Relaxed structures: Pm-3m LuMg(100) on Pnma LaBO3(101)

4 cells of LuMg(100) on 1 of LaBO3(101), with [011] along [010]; the film is strained by −2.6% and −4.0% in the plane and +4.0% along its normal. The learned potential PET-MAD placed the film on the substrate, for up to three pairs of terminations. DFT then relaxed up to 6 Å on each side of the interface, with the rest of the substrate held and the rest of the film rigid, and the same atoms of each slab alone.

The interface (16 B, 16 La, 16 Lu, 16 Mg and 48 O atoms), relaxed in r2SCAN+rVV10:
112
Lattice="5.1083 0 0 0 10.0764 0 0 0 46.08" pbc="T T F"
O 2.606 9.908 6.549
O 5.049 9.9 6.543
B 3.83 0.333 6.887
La 1.274 1.937 7.013
O 0.097 4.09 7.349
O 2.449 4.072 7.376
O 3.836 1.513 7.64
B 1.275 4.732 7.608
La 1.276 8.255 7.662
O 3.832 7.54 8.216
O 1.282 5.943 8.281
La 3.829 5.213 9.038
B 3.832 8.566 9.116
O 1.279 1.774 9.3
O 2.65 9.143 9.525
O 5.015 9.141 9.524
B 1.279 2.987 9.973
La 3.833 1.369 10.063
O 0.093 3.537 10.366
O 2.465 3.531 10.379
O 2.644 6.494 11.194
O 5.018 6.494 11.194
B 3.831 7.037 11.622
La 1.278 8.622 11.551
O 0.091 0.855 12.037
O 2.463 0.855 12.037
La 1.277 4.754 12.337
O 3.831 8.205 12.341
B 1.277 1.437 12.42
O 3.831 4.145 13.031
O 1.277 2.506 13.277
B 3.831 5.214 13.889
La 3.831 1.897 13.971
O 1.277 8.523 13.967
O 2.645 5.797 14.271
O 5.018 5.797 14.271
B 1.277 9.69 14.686
La 3.831 8.074 14.774
O 0.091 0.17 15.106
O 2.463 0.17 15.106
O 2.645 3.136 15.947
O 5.018 3.136 15.947
La 1.277 5.308 16.28
B 3.831 3.692 16.368
O 0.091 7.585 16.782
O 2.463 7.585 16.782
La 1.277 1.408 17.082
O 3.831 4.859 17.086
B 1.277 8.168 17.165
O 3.831 0.799 17.776
O 1.277 9.237 18.023
B 3.831 1.868 18.634
O 1.277 5.177 18.712
La 3.831 8.628 18.717
O 2.645 2.451 19.016
O 5.018 2.451 19.016
La 3.831 4.726 19.512
B 1.276 6.333 19.468
O 0.087 6.876 19.892
O 2.464 6.877 19.895
O 2.637 9.837 20.663
O 5.025 9.834 20.685
B 3.828 0.331 21.011
La 1.278 1.975 21.028
O 0.096 4.183 21.544
O 2.459 4.184 21.543
O 3.827 1.575 21.587
B 1.277 4.774 21.916
La 1.277 8.178 21.957
O 3.828 7.733 22.594
O 1.277 5.891 22.711
La 3.833 5.417 23.348
B 3.822 8.82 23.437
O 1.274 1.855 23.811
O 2.641 9.444 23.77
La 3.834 1.649 23.928
O 5.006 9.379 23.864
O 0.092 3.828 24.682
O 2.47 3.824 24.678
B 1.279 2.948 24.8
Lu 1.285 0.218 25.533
Lu 1.284 5.38 25.998
Lu 3.865 7.946 26.14
Lu 3.836 3.174 26.365
Mg 3.838 0.422 27.829
Mg 1.283 2.684 27.941
Mg 1.3 8.019 27.97
Mg 3.839 5.572 28.091
Lu 1.285 5.385 29.856
Lu 1.286 0.374 30.007
Lu 3.839 2.908 29.951
Lu 3.845 7.992 29.983
Mg 3.841 0.392 31.933
Mg 1.287 2.911 31.933
Mg 3.841 5.43 31.933
Mg 1.287 7.95 31.933
Lu 1.287 0.392 33.863
Lu 3.841 2.911 33.863
Lu 1.287 5.43 33.863
Lu 3.841 7.95 33.863
Mg 3.843 0.391 35.747
Mg 1.289 2.91 35.747
Mg 3.843 5.429 35.747
Mg 1.289 7.949 35.747
Lu 1.288 0.392 37.669
Lu 3.842 2.911 37.669
Lu 1.288 5.43 37.669
Lu 3.842 7.949 37.669
Mg 3.841 0.391 39.655
Mg 1.287 2.91 39.655
Mg 3.841 5.429 39.655
Mg 1.287 7.949 39.655

The strained slab of Pm-3m LuMg(100) alone (16 Lu and 16 Mg atoms), relaxed in r2SCAN+rVV10:
32
Lattice="5.1083 0 0 0 10.0764 0 0 0 26.88" pbc="T T F"
Lu 1.284 0.372 6.659
Lu 3.838 2.891 6.659
Lu 1.284 5.41 6.659
Lu 3.838 7.929 6.659
Mg 3.838 0.372 8.54
Mg 1.284 2.891 8.54
Mg 3.838 5.41 8.54
Mg 1.284 7.929 8.54
Lu 1.284 0.372 10.44
Lu 3.838 2.891 10.44
Lu 1.284 5.41 10.44
Lu 3.838 7.929 10.44
Mg 3.837 0.372 12.425
Mg 1.283 2.891 12.425
Mg 3.837 5.41 12.425
Mg 1.283 7.929 12.425
Lu 1.283 0.372 14.354
Lu 3.837 2.891 14.354
Lu 1.283 5.41 14.354
Lu 3.837 7.929 14.354
Mg 3.839 0.371 16.239
Mg 1.285 2.89 16.239
Mg 3.839 5.409 16.239
Mg 1.285 7.928 16.239
Lu 1.285 0.371 18.161
Lu 3.839 2.89 18.161
Lu 1.285 5.41 18.161
Lu 3.839 7.929 18.161
Mg 3.837 0.371 20.147
Mg 1.283 2.89 20.147
Mg 3.837 5.409 20.147
Mg 1.283 7.928 20.147

The interface (16 B, 16 La, 16 Lu, 16 Mg and 48 O atoms), relaxed in r2SCAN+rVV10:
112
Lattice="5.1083 0 0 0 10.0764 0 0 0 48" pbc="T T F"
O 2.606 9.908 7.261
O 5.049 9.9 7.256
B 3.83 0.333 7.6
La 1.274 1.937 7.725
O 0.097 4.09 8.062
O 2.449 4.072 8.088
B 1.275 4.732 8.32
O 3.836 1.513 8.353
La 1.276 8.255 8.374
O 3.832 7.54 8.928
O 1.282 5.943 8.993
La 3.829 5.213 9.751
B 3.832 8.566 9.829
O 1.279 1.774 10.012
O 2.65 9.143 10.238
O 5.015 9.141 10.236
B 1.279 2.987 10.685
La 3.833 1.369 10.775
O 0.093 3.537 11.078
O 2.465 3.531 11.091
O 2.644 6.494 11.907
O 5.018 6.494 11.906
B 3.831 7.037 12.335
La 1.278 8.622 12.263
O 0.091 0.855 12.75
O 2.463 0.855 12.75
La 1.277 4.754 13.049
B 1.277 1.437 13.132
O 3.831 8.205 13.054
O 3.831 4.145 13.743
O 1.277 2.506 13.99
B 3.831 5.214 14.601
La 3.831 1.897 14.684
O 1.277 8.523 14.679
O 2.645 5.797 14.983
O 5.018 5.797 14.983
B 1.277 9.69 15.398
La 3.831 8.074 15.486
O 0.091 0.17 15.819
O 2.463 0.17 15.819
O 2.645 3.136 16.66
O 5.018 3.136 16.66
La 1.277 5.308 16.992
B 3.831 3.692 17.08
O 0.091 7.585 17.495
O 2.463 7.585 17.495
La 1.277 1.408 17.794
O 3.831 4.859 17.799
B 1.277 8.168 17.877
O 3.831 0.799 18.489
O 1.277 9.237 18.735
B 3.831 1.868 19.346
O 1.277 5.177 19.425
La 3.831 8.628 19.429
O 2.645 2.451 19.729
O 5.018 2.451 19.729
La 3.836 4.734 20.216
B 1.287 6.338 20.167
O 0.109 6.896 20.601
O 2.48 6.878 20.582
O 5.033 9.858 21.306
O 2.669 9.815 21.561
La 1.284 1.935 21.726
B 3.885 0.324 21.822
O 0.091 4.257 22.196
O 2.453 4.21 22.265
O 3.914 1.541 22.464
B 1.267 4.802 22.637
La 1.264 8.117 22.656
O 3.82 7.447 23.4
O 1.268 5.84 23.53
La 3.822 5.168 24.115
O 1.432 1.732 24.176
B 3.89 8.55 24.226
O 4.99 9.362 24.159
La 3.824 1.295 24.853
B 1.306 2.922 24.881
O 0.059 3.434 25.028
O 2.81 8.957 24.971
O 2.48 3.488 25.353
Mg 2.79 8.594 26.988
Mg 2.93 3.649 27.34
Mg 0.482 6.087 27.396
Mg 0.658 1.061 27.626
Lu 3.123 1.035 29.382
Lu 3.027 6.149 29.356
Lu 0.486 8.588 29.407
Lu 0.464 3.612 29.491
Mg 0.535 1.046 31.363
Mg 3.044 3.592 31.412
Mg 0.488 6.121 31.392
Mg 3.058 8.618 31.416
Lu 3.062 1.065 33.355
Lu 0.508 3.584 33.355
Lu 3.062 6.103 33.355
Lu 0.508 8.622 33.355
Mg 0.508 1.065 35.284
Mg 3.062 3.584 35.284
Mg 0.508 6.103 35.284
Mg 3.062 8.622 35.284
Lu 3.06 1.065 37.174
Lu 0.506 3.584 37.174
Lu 3.06 6.103 37.174
Lu 0.506 8.622 37.174
Mg 0.51 1.068 39.071
Mg 3.064 3.587 39.071
Mg 0.51 6.106 39.071
Mg 3.064 8.625 39.071
Lu 3.066 1.066 40.977
Lu 0.511 3.585 40.977
Lu 3.066 6.104 40.977
Lu 0.511 8.623 40.977

The strained slab of Pm-3m LuMg(100) alone (16 Lu and 16 Mg atoms), relaxed in r2SCAN+rVV10:
32
Lattice="5.1083 0 0 0 10.0764 0 0 0 26.88" pbc="T T F"
Mg 0.616 1.045 6.579
Mg 3.17 3.564 6.578
Mg 0.616 6.084 6.578
Mg 3.17 8.603 6.579
Lu 3.17 1.046 8.626
Lu 0.616 3.565 8.626
Lu 3.17 6.083 8.626
Lu 0.616 8.602 8.626
Mg 0.615 1.046 10.588
Mg 3.17 3.565 10.588
Mg 0.615 6.084 10.588
Mg 3.17 8.603 10.588
Lu 3.169 1.046 12.521
Lu 0.615 3.565 12.521
Lu 3.169 6.084 12.521
Lu 0.615 8.603 12.521
Mg 0.615 1.046 14.45
Mg 3.169 3.565 14.45
Mg 0.615 6.084 14.45
Mg 3.169 8.603 14.45
Lu 3.167 1.046 16.34
Lu 0.613 3.565 16.34
Lu 3.167 6.084 16.34
Lu 0.613 8.603 16.34
Mg 0.618 1.048 18.236
Mg 3.172 3.567 18.236
Mg 0.618 6.087 18.236
Mg 3.172 8.606 18.236
Lu 3.173 1.046 20.142
Lu 0.619 3.565 20.142
Lu 3.173 6.085 20.142
Lu 0.619 8.604 20.142
